Relaxed structures: Fd-3m YPt2(111) on P63/mmc PdTe(0001)

4 cells of YPt2(111) on 7 of PdTe(0001), with [1-10] along [5-4-10]; the film is strained by +2.2% and +2.2% in the plane and −1.3% along its normal. The learned potential PET-MAD placed the film on the substrate, for up to three pairs of terminations. DFT then relaxed up to 6 Å on each side of the interface, with the rest of the substrate held and the rest of the film rigid, and the same atoms of each slab alone.

The interface (35 Pd, 48 Pt, 35 Te and 24 Y atoms), relaxed in r2SCAN+rVV10:
142
Lattice="-2.085 10.8342 0 -8.3402 -7.2228 0 0 0 38.4" pbc="T T F"
Te -8.343 -2.416 6.591
Te -4.173 -2.416 6.591
Te -6.258 1.195 6.591
Te -2.088 1.195 6.591
Te -8.343 4.807 6.591
Te -4.173 4.807 6.591
Te -2.088 8.418 6.591
Pd -6.255 -3.622 7.857
Pd -8.341 -0.01 7.857
Pd -4.17 -0.01 7.857
Pd -6.255 3.601 7.857
Pd -2.085 3.601 7.857
Pd -4.17 7.212 7.857
Pd -2.085 10.824 7.857
Te -8.34 -4.821 9.274
Te -6.255 -1.21 9.274
Te -2.084 -1.21 9.274
Te -8.34 2.401 9.274
Te -4.169 2.401 9.274
Te -6.255 6.013 9.274
Te -2.084 6.013 9.274
Pd -6.261 -3.617 10.733
Pd -8.346 -0.005 10.733
Pd -4.176 -0.005 10.733
Pd -0.006 -0.005 10.733
Pd -6.261 3.606 10.733
Pd -2.091 3.606 10.733
Pd -4.176 7.218 10.733
Te -8.34 -2.408 12.157
Te -4.17 -2.408 12.157
Te -6.255 1.204 12.157
Te -2.085 1.204 12.157
Te -8.34 4.815 12.157
Te -4.17 4.815 12.157
Te -2.085 8.427 12.157
Pd -6.255 -3.611 13.585
Pd -8.34 0 13.585
Pd -4.17 0 13.585
Pd 0 0 13.585
Pd -6.255 3.611 13.585
Pd -2.085 3.611 13.585
Pd -4.17 7.223 13.585
Te -6.278 -1.235 14.934
Te -2.059 -1.192 14.927
Te -4.212 2.436 14.947
Te -8.404 -4.64 14.962
Te -8.465 2.266 14.976
Te -6.09 5.992 14.973
Te -2.122 6.008 15.419
Pd -4.2 -0.008 16.371
Pd -6.512 -3.407 16.509
Pd -8.245 -0.116 16.487
Pd -2.219 3.542 16.477
Pd -6.053 3.685 16.47
Pd -4.198 7.362 16.494
Pd -2.146 10.512 16.486
Te -8.386 4.822 17.164
Te -4.258 -2.415 17.711
Te -2.047 1.144 17.652
Te -6.274 1.25 17.683
Te -7.886 -1.962 18.74
Te -4.042 4.107 18.749
Te -2.78 8.579 18.733
Pd -9.194 3.263 19.136
Pd -6.647 4.815 19.143
Pd -7.22 -4.59 19.174
Pd -4.148 0.008 19.312
Pd -8.64 0.621 19.265
Pd -1.436 3.494 19.263
Pd -4.652 6.632 19.26
Y -1.148 0.645 20.544
Y -5.172 -3.059 20.558
Y -6.344 2.273 20.568
Y -2.127 5.987 20.638
Pt -7.103 -0.783 21.043
Pt -3.401 2.77 21.031
Pt -4.223 8.668 21.036
Pt -8.369 4.761 21.184
Y -8.322 -3.645 21.831
Y -9.471 1.846 21.823
Y -5.285 5.315 21.818
Y -4.216 -0.051 21.982
Pt -3.67 -2.787 23.229
Pt -8.883 -0.966 23.226
Pt -6.862 0.851 23.235
Pt -2.674 4.458 23.189
Pt -3.167 7.203 23.217
Pt -7.874 -6.345 23.327
Pt -5.766 -4.565 23.336
Pt -2.13 1.789 23.253
Pt -7.36 3.552 23.349
Pt -6.28 -1.856 23.369
Pt -1.618 -0.932 23.372
Pt -4.752 2.652 23.36
Y -8.39 -3.674 25.034
Y -9.431 1.741 25.031
Y -5.263 5.348 25.03
Y -4.22 -0.059 25.096
Pt -2.135 5.955 25.403
Pt -5.19 -3.069 25.474
Pt -1.102 0.61 25.476
Pt -6.332 2.308 25.476
Y -7.341 -0.653 25.954
Y -3.171 2.959 25.954
Y -8.384 4.764 25.954
Y -4.214 8.376 25.954
Pt -6.819 -3.358 27.61
Pt -4.732 -1.555 27.61
Pt -2.649 0.253 27.61
Pt -5.256 1.154 27.612
Pt -7.862 2.059 27.61
Pt -0.562 2.057 27.61
Pt -5.775 3.862 27.61
Pt -1.086 4.765 27.612
Pt -3.692 5.67 27.61
Pt -6.298 6.571 27.612
Pt -1.605 7.474 27.61
Pt -2.128 10.182 27.612
Y -7.336 -0.651 29.299
Y -3.166 2.961 29.299
Y -8.378 4.767 29.299
Y -4.208 8.378 29.299
Pt -8.382 -3.665 29.732
Pt -4.212 -0.054 29.732
Pt -9.425 1.752 29.732
Pt -5.254 5.363 29.732
Y -5.251 -3.057 30.774
Y -1.081 0.555 30.774
Y -6.293 2.361 30.774
Y -2.123 5.972 30.774
Pt -7.312 -4.89 31.812
Pt -7.848 -2.115 31.804
Pt -3.142 -1.278 31.812
Pt -5.814 -0.355 31.808
Pt -8.354 0.527 31.812
Pt -3.678 1.497 31.804
Pt -8.89 3.303 31.804
Pt -1.644 3.256 31.808
Pt -4.184 4.139 31.812
Pt -6.857 5.062 31.808
Pt -4.72 6.914 31.804
Pt -2.687 8.673 31.808

The strained slab of Fd-3m YPt2(111) alone (48 Pt and 24 Y atoms), relaxed in r2SCAN+rVV10:
72
Lattice="-2.085 10.8342 0 -8.3402 -7.2228 0 0 0 25.6" pbc="T T F"
Y -5.5 -3.051 7.287
Y -1.08 0.541 7.283
Y -6.189 2.145 7.291
Y -2.01 6.195 7.279
Pt -7.35 -0.678 7.634
Pt -3.304 2.561 7.614
Pt -8.647 5.04 7.615
Pt -3.875 8.42 7.616
Y -5.253 5.394 8.42
Y -8.47 -3.647 8.48
Y -4.163 -0.12 8.486
Y -9.389 1.837 8.505
Pt -2.663 4.518 9.649
Pt -3.743 -2.792 9.689
Pt -7.283 3.547 9.674
Pt -7.832 -6.475 9.922
Pt -5.79 -4.616 9.933
Pt -6.38 -1.918 9.878
Pt -8.933 -0.857 9.877
Pt -1.704 -0.934 9.912
Pt -6.732 0.823 9.856
Pt -2.053 1.83 9.925
Pt -4.685 2.683 9.94
Pt -3.222 7.195 9.939
Y -5.266 5.352 11.618
Y -8.393 -3.671 11.656
Y -4.23 -0.068 11.655
Y -9.435 1.735 11.665
Pt -5.19 -3.025 12.023
Pt -6.37 2.395 12.019
Pt -2.144 5.878 12.02
Pt -1.088 0.544 12.056
Y -7.347 -0.652 12.528
Y -3.177 2.959 12.528
Y -8.39 4.765 12.528
Y -4.22 8.376 12.528
Pt -6.825 -3.358 14.184
Pt -4.739 -1.554 14.184
Pt -2.655 0.253 14.184
Pt -5.262 1.154 14.187
Pt -7.868 2.059 14.184
Pt -0.568 2.057 14.184
Pt -5.781 3.863 14.184
Pt -1.092 4.765 14.187
Pt -3.698 5.67 14.184
Pt -6.304 6.571 14.187
Pt -1.611 7.474 14.184
Pt -2.134 10.182 14.187
Y -7.342 -0.65 15.873
Y -3.172 2.961 15.873
Y -8.384 4.767 15.873
Y -4.214 8.378 15.873
Pt -8.388 -3.665 16.306
Pt -4.218 -0.053 16.306
Pt -9.431 1.752 16.306
Pt -5.261 5.364 16.306
Y -5.257 -3.056 17.348
Y -1.087 0.555 17.348
Y -6.299 2.361 17.348
Y -2.129 5.972 17.348
Pt -7.318 -4.889 18.386
Pt -7.854 -2.114 18.378
Pt -3.148 -1.278 18.386
Pt -5.821 -0.355 18.382
Pt -8.36 0.528 18.386
Pt -3.684 1.497 18.378
Pt -8.896 3.303 18.378
Pt -1.65 3.257 18.382
Pt -4.19 4.139 18.386
Pt -6.863 5.062 18.382
Pt -4.726 6.914 18.378
Pt -2.693 8.674 18.382

The interface (35 Pd, 48 Pt, 35 Te and 24 Y atoms), relaxed in r2SCAN+rVV10:
142
Lattice="-2.085 10.8342 0 -8.3402 -7.2228 0 0 0 40.32" pbc="T T F"
Te -8.343 -2.416 7.101
Te -4.173 -2.416 7.101
Te -6.258 1.195 7.101
Te -2.088 1.195 7.101
Te -8.343 4.807 7.101
Te -4.173 4.807 7.101
Te -2.088 8.418 7.101
Pd -6.255 -3.622 8.367
Pd -8.341 -0.01 8.367
Pd -4.17 -0.01 8.367
Pd -6.255 3.601 8.367
Pd -2.085 3.601 8.367
Pd -4.17 7.212 8.367
Pd -2.085 10.824 8.367
Te -8.34 -4.821 9.784
Te -6.255 -1.21 9.784
Te -2.084 -1.21 9.784
Te -8.34 2.401 9.784
Te -4.169 2.401 9.784
Te -6.255 6.013 9.784
Te -2.084 6.013 9.784
Pd -6.261 -3.617 11.243
Pd -8.346 -0.005 11.243
Pd -4.176 -0.005 11.243
Pd -0.006 -0.005 11.243
Pd -6.261 3.606 11.243
Pd -2.091 3.606 11.243
Pd -4.176 7.218 11.243
Te -8.34 -2.408 12.668
Te -4.17 -2.408 12.668
Te -6.255 1.204 12.668
Te -2.085 1.204 12.668
Te -8.34 4.815 12.668
Te -4.17 4.815 12.668
Te -2.085 8.427 12.668
Pd -6.255 -3.611 14.095
Pd -8.34 0 14.095
Pd -4.17 0 14.095
Pd 0 0 14.095
Pd -6.255 3.611 14.095
Pd -2.085 3.611 14.095
Pd -4.17 7.223 14.095
Te -6.251 -1.146 15.459
Te -8.404 2.429 15.471
Te -4.154 2.397 15.523
Te -6.264 6.036 15.465
Te -2.041 6.001 15.463
Te -8.362 -4.839 15.551
Te -2.089 -1.165 15.55
Pd -6.289 -3.706 16.926
Pd -8.397 -0.011 16.946
Pd -6.24 3.635 16.928
Pd -4.199 7.3 16.94
Pd -4.195 0.099 17.038
Pd -1.944 3.578 17.041
Pd -2.155 10.759 17.058
Te -4.03 4.875 18.061
Te -4.309 -2.338 18.213
Te -6.478 1.32 18.302
Te -8.373 4.687 18.317
Te -8.102 -2.356 18.417
Te -2.124 8.272 18.443
Te -2.146 1.198 18.723
Pd -8.387 0.177 20.049
Pd -3.447 6.637 20.088
Pd -7.419 -4.653 20.164
Pd -6.12 -1.961 20.181
Pd -2.847 -1.488 20.197
Pd -7.291 3.077 20.156
Pd -4.612 3.904 20.301
Y -1.751 4.154 20.52
Y -2.055 10.522 20.502
Y -4.686 0.754 20.635
Y -6.465 6.375 20.593
Pt -8.389 4.593 22.281
Pt -1.644 6.906 22.27
Pt -7.288 -0.785 22.408
Pt -2.332 -0.073 22.444
Pt -8.2 1.775 22.42
Pt -0.541 2.067 22.426
Pt -3.276 2.594 22.447
Pt -4.296 8.001 22.427
Pt -6.639 -3.553 22.475
Pt -4.625 -1.626 22.461
Pt -5.86 3.355 22.515
Pt -3.904 5.286 22.546
Y -1.024 4.596 23.883
Y -2.132 9.845 23.91
Y -5.377 0.895 23.98
Y -6.313 6.319 24.006
Pt -2.097 1.528 24.539
Pt -7.492 3.368 24.522
Pt -3.134 6.922 24.525
Pt -6.272 -2.026 24.552
Y -7.377 -5.103 25.024
Y -3.152 -1.439 25.059
Y -8.447 0.315 25.067
Y -4.192 3.885 25.092
Pt -5.277 -3.272 26.697
Pt -7.882 -2.367 26.694
Pt -5.796 -0.564 26.694
Pt -1.107 0.339 26.697
Pt -3.712 1.244 26.694
Pt -6.319 2.145 26.697
Pt -8.925 3.05 26.694
Pt -1.626 3.048 26.694
Pt -6.838 4.854 26.694
Pt -2.149 5.756 26.697
Pt -4.755 6.661 26.694
Pt -2.668 8.465 26.694
Y -7.359 -5.08 28.339
Y -3.188 -1.468 28.339
Y -8.401 0.337 28.339
Y -4.231 3.949 28.339
Pt -5.277 0.938 28.849
Pt -1.107 4.549 28.849
Pt -6.32 6.355 28.849
Pt -2.15 9.966 28.849
Y -6.318 -2.071 29.31
Y -2.147 1.541 29.31
Y -7.36 3.346 29.31
Y -3.19 6.958 29.31
Pt -8.086 -6.498 30.977
Pt -5.779 -5.002 30.964
Pt -8.235 -3.752 30.97
Pt -3.916 -2.886 30.977
Pt -1.609 -1.39 30.964
Pt -9.129 -1.081 30.977
Pt -4.065 -0.141 30.97
Pt -6.822 0.415 30.964
Pt -9.277 1.665 30.97
Pt -4.958 2.531 30.977
Pt -2.651 4.027 30.964
Pt -5.107 5.276 30.97
Y -6.34 -2.107 32.594
Y -2.169 1.505 32.594
Y -7.382 3.31 32.594
Y -3.212 6.922 32.594
Pt -7.337 -5.057 33.18
Pt -3.167 -1.446 33.18
Pt -8.379 0.36 33.18
Pt -4.209 3.972 33.18

The strained slab of Fd-3m YPt2(111) alone (48 Pt and 24 Y atoms), relaxed in r2SCAN+rVV10:
72
Lattice="-2.085 10.8342 0 -8.3402 -7.2228 0 0 0 25.6" pbc="T T F"
Y -5.298 0.981 6.763
Y -1.126 4.526 6.765
Y -6.368 6.331 6.764
Y -2.135 10.006 6.763
Pt -7.045 -3.539 8.103
Pt -4.671 -1.98 8.104
Pt -7.216 -0.704 8.103
Pt -2.903 0.081 8.105
Pt -0.541 1.681 8.093
Pt -8.094 1.874 8.107
Pt -3.092 2.908 8.114
Pt -5.75 3.486 8.096
Pt -8.313 4.692 8.111
Pt -3.934 5.504 8.101
Pt -1.546 7.053 8.102
Pt -4.08 8.347 8.107
Y -5.286 0.949 9.857
Y -1.116 4.566 9.857
Y -6.325 6.373 9.857
Y -2.162 9.977 9.857
Pt -6.314 -2.068 10.217
Pt -2.149 1.547 10.218
Pt -7.362 3.351 10.219
Pt -3.186 6.963 10.216
Y -7.368 -5.06 10.744
Y -3.193 -1.449 10.747
Y -8.407 0.353 10.746
Y -4.24 3.972 10.745
Pt -5.279 -3.265 12.409
Pt -7.885 -2.36 12.406
Pt -5.798 -0.556 12.406
Pt -1.109 0.346 12.409
Pt -3.714 1.251 12.406
Pt -6.321 2.152 12.409
Pt -8.927 3.057 12.406
Pt -1.628 3.055 12.406
Pt -6.84 4.861 12.406
Pt -2.151 5.763 12.409
Pt -4.757 6.668 12.406
Pt -2.67 8.472 12.406
Y -7.361 -5.072 14.051
Y -3.191 -1.461 14.051
Y -8.403 0.345 14.051
Y -4.233 3.956 14.051
Pt -5.28 0.945 14.561
Pt -1.109 4.557 14.561
Pt -6.322 6.362 14.561
Pt -2.152 9.974 14.561
Y -6.32 -2.063 15.022
Y -2.15 1.548 15.022
Y -7.362 3.354 15.022
Y -3.192 6.965 15.022
Pt -8.088 -6.49 16.689
Pt -5.781 -4.994 16.676
Pt -8.237 -3.745 16.682
Pt -3.918 -2.879 16.689
Pt -1.611 -1.383 16.676
Pt -9.131 -1.073 16.689
Pt -4.067 -0.133 16.682
Pt -6.824 0.423 16.676
Pt -9.279 1.672 16.682
Pt -4.961 2.538 16.689
Pt -2.654 4.034 16.676
Pt -5.109 5.284 16.682
Y -6.342 -2.099 18.306
Y -2.171 1.512 18.306
Y -7.384 3.318 18.306
Y -3.214 6.929 18.306
Pt -7.339 -5.05 18.892
Pt -3.169 -1.438 18.892
Pt -8.382 0.367 18.892
Pt -4.212 3.979 18.892

The interface (35 Pd, 48 Pt, 35 Te and 24 Y atoms), relaxed in r2SCAN+rVV10:
142
Lattice="-2.085 10.8342 0 -8.3402 -7.2228 0 0 0 40.32" pbc="T T F"
Pd -6.266 -3.632 7.364
Pd -8.351 -0.02 7.364
Pd -4.181 -0.02 7.364
Pd -6.266 3.591 7.364
Pd -2.096 3.591 7.364
Pd -4.181 7.202 7.364
Pd -2.096 10.814 7.364
Te -8.351 -2.425 8.368
Te -4.181 -2.425 8.368
Te -6.266 1.186 8.368
Te -2.095 1.186 8.368
Te -8.351 4.798 8.368
Te -4.181 4.798 8.368
Te -2.095 8.409 8.368
Pd -6.255 -3.615 10.069
Pd -8.34 -0.003 10.069
Pd -4.17 -0.003 10.069
Pd -6.255 3.608 10.069
Pd -2.085 3.608 10.069
Pd -4.17 7.22 10.069
Pd -2.085 10.831 10.069
Te -8.338 -4.816 11.436
Te -6.253 -1.204 11.436
Te -2.083 -1.204 11.436
Te -8.338 2.407 11.436
Te -4.168 2.407 11.436
Te -6.253 6.019 11.436
Te -2.083 6.018 11.436
Pd -6.255 -3.611 12.864
Pd -8.34 0 12.864
Pd -4.17 0 12.864
Pd 0 0 12.864
Pd -6.255 3.611 12.864
Pd -2.085 3.611 12.864
Pd -4.17 7.223 12.864
Te -8.34 -2.408 14.291
Te -4.17 -2.408 14.291
Te -6.255 1.204 14.291
Te -2.085 1.204 14.291
Te -8.34 4.815 14.291
Te -4.17 4.815 14.291
Te -2.085 8.427 14.291
Pd -8.337 -7.185 15.719
Pd -6.253 -3.635 15.722
Pd -8.319 0.008 15.718
Pd -4.184 -0.007 15.69
Pd -6.289 3.63 15.725
Pd -2.107 3.588 15.712
Pd -4.191 7.252 15.711
Te -8.409 -4.786 17.126
Te -6.222 -1.294 17.083
Te -2.024 -1.131 17.085
Te -8.342 2.355 17.113
Te -4.273 2.413 17.069
Te -2.083 6.019 17.136
Te -6.205 6.065 17.123
Pd -4.162 -0.005 18.51
Pd -6.12 -3.566 18.624
Pd -8.429 -0.146 18.592
Pd -0.092 0.094 18.63
Pd -6.278 3.444 18.634
Pd -2.176 3.754 18.58
Pd -4.008 7.213 18.578
Te -8.319 4.817 19.795
Te -3.651 -2.215 20.038
Te -6.321 0.69 20.001
Te -2.485 1.526 20.013
Te -8.139 -2.57 20.222
Te -4.38 4.739 20.206
Te -2.007 8.664 20.219
Y -2.067 6.017 21.711
Y -5.606 -3.23 21.895
Y -0.631 0.366 21.905
Y -6.206 2.855 21.916
Pt -7.259 -0.686 22.122
Pt -3.19 3.029 22.123
Pt -4.073 8.495 22.136
Pt -8.309 4.805 22.346
Y -4.133 -0.001 22.604
Y -8.553 -3.642 23.117
Y -9.206 1.632 23.112
Y -5.107 5.663 23.102
Pt -6.636 0.859 24.329
Pt -3.632 -2.607 24.355
Pt -6.291 -1.853 24.445
Pt -8.823 -0.904 24.413
Pt -2.153 1.762 24.357
Pt -2.597 4.531 24.384
Pt -3.092 7.255 24.408
Pt -7.805 -6.251 24.52
Pt -5.647 -4.545 24.518
Pt -1.484 -0.914 24.455
Pt -4.681 2.81 24.457
Pt -7.34 3.565 24.532
Y -4.151 -0.003 26.018
Y -8.304 -3.615 26.24
Y -9.379 1.814 26.238
Y -5.2 5.392 26.232
Pt -5.13 -2.969 26.6
Pt -1.085 0.647 26.602
Pt -6.231 2.323 26.6
Pt -2.067 6.022 26.588
Y -7.277 -0.596 27.097
Y -3.107 3.016 27.097
Y -8.32 4.821 27.097
Y -4.15 8.433 27.097
Pt -6.755 -3.301 28.752
Pt -4.668 -1.498 28.753
Pt -2.585 0.31 28.752
Pt -5.192 1.211 28.755
Pt -7.797 2.116 28.752
Pt -0.498 2.114 28.753
Pt -5.711 3.919 28.753
Pt -1.022 4.822 28.755
Pt -3.627 5.727 28.752
Pt -6.234 6.628 28.755
Pt -1.54 7.531 28.753
Pt -2.064 10.239 28.755
Y -7.271 -0.593 30.442
Y -3.101 3.018 30.442
Y -8.314 4.824 30.442
Y -4.144 8.435 30.442
Pt -8.318 -3.608 30.875
Pt -4.148 0.003 30.875
Pt -9.36 1.809 30.875
Pt -5.19 5.42 30.875
Y -5.186 -2.999 31.917
Y -1.016 0.612 31.917
Y -6.229 2.418 31.917
Y -2.059 6.029 31.917
Pt -7.783 -2.058 32.947
Pt -3.613 1.554 32.947
Pt -8.826 3.359 32.947
Pt -4.656 6.971 32.947
Pt -7.247 -4.833 32.955
Pt -3.077 -1.221 32.955
Pt -5.75 -0.298 32.951
Pt -8.29 0.584 32.955
Pt -1.58 3.313 32.951
Pt -4.12 4.196 32.955
Pt -6.793 5.119 32.951
Pt -2.622 8.73 32.951
